Relaxed point defects in Co21Cu6Ge2Al25 (R-3m)

Each is one defect in a periodic cell, named by the atoms that it adds and removes. Nearby atoms may have rearranged, and its site needn't be the most stable one. Unless it was free, the lattice is the bulk crystal's, which may come from another functional.

One Co vacancy (Al50Co41Cu12Ge4, net moment 26.7 μB), relaxed in r2SCAN:
107
Lattice="0 7.0331 9.9345 6.0909 -3.5166 9.9345 0 0 -29.8036" pbc="T T T"
Ge 0 0 -27.232
Co 1.996 -1.152 -26.519
Co 0 2.304 -26.519
Co 0 0 -24.832
Al 2.027 -1.17 -23.999
Al 0 2.341 -23.999
Co 2.016 1.164 -23.172
Al 0 0 -22.349
Co 2.009 -1.16 -21.533
Co 0 2.319 -21.533
Al 3.985 -2.301 -20.715
Al 2.029 1.171 -20.702
Al 0 4.602 -20.715
Co 0 0 -19.855
Al 1.999 -1.154 -19.13
Al 0 2.309 -19.13
Cu 4.049 -2.338 -18.201
Co 2.007 1.159 -18.199
Cu 0 4.675 -18.201
Ge 0 0 -17.452
Al 4.108 0.084 -17.385
Al 2.127 3.516 -17.385
Cu 2.038 -1.176 -16.563
Cu 0 2.353 -16.563
Al 2.099 1.212 -15.739
Al 4.09 -2.362 -15.635
Al 0 4.723 -15.635
Co 0 0 -14.902
Co 4.065 0 -14.902
Co 2.032 3.52 -14.902
Al 4.09 2.362 -14.169
Al 2.099 -1.212 -14.065
Al 0 2.423 -14.065
Co 4.075 -2.353 -13.237
Cu 2.038 1.176 -13.241
Co 0 4.706 -13.237
Al 4.108 -0.084 -12.419
Ge 0 0 -12.351
Al 1.981 3.6 -12.419
Co 2.007 -1.159 -11.604
Co 0 2.317 -11.604
Cu 4.049 2.338 -11.602
Al 4.062 -2.345 -10.767
Al 0 4.691 -10.767
Al 1.999 1.154 -10.673
Co 0 0 -9.948
Co 4.074 0.023 -9.935
Co 2.057 3.517 -9.935
Al 2.029 -1.171 -9.102
Al 0 2.342 -9.102
Al 3.985 2.301 -9.089
Co 4.084 -2.358 -8.265
Co 2.009 1.16 -8.271
Co 0 4.716 -8.265
Al 0 0 -7.455
Al 3.964 -0.001 -7.45
Al 1.981 3.433 -7.45
Co 4.095 2.364 -6.65
Co 2.016 -1.164 -6.632
Co 0 2.328 -6.632
Al 3.992 -2.305 -5.804
Al 2.027 1.17 -5.805
Al 0 4.61 -5.804
Co 0 0 -4.971
Co 4.059 0.003 -4.967
Co 2.032 3.513 -4.967
Al 2 -1.155 -4.234
Al 0 2.31 -4.234
Al 4.064 2.346 -4.13
Cu 4.053 -2.34 -3.306
Co 1.996 1.152 -3.284
Cu 0 4.68 -3.306
Ge 0 0 -2.571
Al 4.11 0.083 -2.484
Al 2.127 3.517 -2.484
Cu 2.042 -1.179 -1.668
Cu 0 2.358 -1.668
Co 4.082 2.357 -1.664
Al 2.106 1.216 -0.846
Al 4.092 -2.362 -0.739
Al 0 4.724 -0.739
Co 4.034 0 0
Co 2.017 3.493 0
Al 4.092 2.362 0.739
Al 2.106 -1.216 0.846
Al 0 2.431 0.846
Co 4.082 -2.357 1.664
Cu 2.042 1.179 1.668
Co 0 4.714 1.664
Al 4.11 -0.083 2.484
Al 1.983 3.601 2.484
Cu 4.053 2.34 3.306
Al 4.064 -2.346 4.13
Al 0 4.693 4.13
Al 2 1.155 4.234
Co 4.059 -0.003 4.967
Co 2.026 3.517 4.967
Al 3.992 2.305 5.804
Co 4.095 -2.364 6.65
Co 0 4.729 6.65
Al 3.964 0.001 7.45
Al 1.983 3.433 7.45
Co 4.084 2.358 8.265
Co 4.074 -0.023 9.935
Co 2.017 3.54 9.935
Al 4.062 2.345 10.767
Co 4.075 2.353 13.237
